Relaxed surfaces of Hf5In5Ru8 (Cmmm)

Miller indices refer to the conventional cell with roughly a = 29.5 Å, b = 4.6 Å, c = 4.6 Å. A slab's termination, or an adsorbate's site, needn't be the most stable one. Unless it was free, the lattice is the bulk crystal's, which may come from another functional.

A (100) slab (Hf5In5Ru8), relaxed in RPBE:
18
Lattice="4.6451 0 0 0 4.6486 0 0 0 27.8916" pbc="T T F"
In 0 0 7.476
In 2.323 2.324 7.508
Ru 2.323 0 9.102
Ru 0 2.324 9.102
Hf 0 0 10.679
Hf 2.323 2.324 10.737
Ru 2.323 0 12.285
Ru 0 2.324 12.285
Hf 0 0 13.946
In 2.323 2.324 13.946
Ru 2.323 0 15.606
Ru 0 2.324 15.606
Hf 0 0 17.212
Hf 2.323 2.324 17.154
Ru 2.323 0 18.79
Ru 0 2.324 18.79
In 0 0 20.416
In 2.323 2.324 20.384

A (100) slab with CO added as an adsorbate (CHf10In10ORu16), relaxed in RPBE with the first 20 atoms held:
38
Lattice="4.6451 4.6486 0 -4.6451 4.6486 0 0 0 27.8916" pbc="T T F"
In 0 0 6.226
In 0 4.649 6.226
In -2.323 2.324 6.258
In 2.323 2.324 6.258
Ru 0 2.324 7.852
Ru -2.323 4.649 7.852
Ru 2.323 4.649 7.852
Ru 0 6.973 7.852
Hf 0 0 9.429
Hf 0 4.649 9.429
Hf -2.323 2.324 9.487
Hf 2.323 2.324 9.487
Ru 0 2.324 11.035
Ru -2.323 4.649 11.035
Ru 2.323 4.649 11.035
Ru 0 6.973 11.035
Hf 0 0 12.696
In -2.323 2.324 12.696
In 2.323 2.324 12.696
Hf 0 4.649 12.696
Ru 0 2.324 14.355
Ru -2.323 4.648 14.356
Ru 2.322 4.648 14.355
Ru 0 6.973 14.356
Hf -2.322 2.324 15.906
Hf 2.322 2.324 15.907
Hf 0 0 15.968
Hf 0 4.648 15.968
Ru 0 2.324 17.537
Ru -2.322 4.648 17.537
Ru 2.322 4.649 17.537
Ru 0 6.973 17.537
In -2.322 2.324 19.131
In 2.323 2.325 19.132
In -0.001 0 19.162
In 0.001 4.648 19.163
C -2.527 2.739 23.357
O -2.946 3.604 23.968

A (100) slab with CO added as an adsorbate (CHf10In10ORu16), relaxed in RPBE with the first 20 atoms held:
38
Lattice="4.6451 4.6486 0 -4.6451 4.6486 0 0 0 27.8916" pbc="T T F"
In 0 0 6.226
In 0 4.649 6.226
In -2.323 2.324 6.258
In 2.323 2.324 6.258
Ru 0 2.324 7.852
Ru -2.323 4.649 7.852
Ru 2.323 4.649 7.852
Ru 0 6.973 7.852
Hf 0 0 9.429
Hf 0 4.649 9.429
Hf -2.323 2.324 9.487
Hf 2.323 2.324 9.487
Ru 0 2.324 11.035
Ru -2.323 4.649 11.035
Ru 2.323 4.649 11.035
Ru 0 6.973 11.035
Hf 0 0 12.696
In -2.323 2.324 12.696
In 2.323 2.324 12.696
Hf 0 4.649 12.696
Ru -0.001 2.324 14.356
Ru -2.323 4.648 14.357
Ru 2.323 4.649 14.356
Ru 0.001 6.973 14.356
Hf -2.323 2.324 15.91
Hf 2.323 2.324 15.901
Hf 0 0 15.969
Hf 0 4.648 15.969
Ru 0.013 2.325 17.542
Ru 2.323 4.634 17.541
Ru -2.323 4.659 17.542
Ru -0.013 6.973 17.542
In -2.323 6.968 19.145
In 2.323 6.97 19.117
In 0.003 4.647 19.162
In 4.642 4.647 19.162
C -2.323 6.939 21.721
O -2.323 6.856 22.865
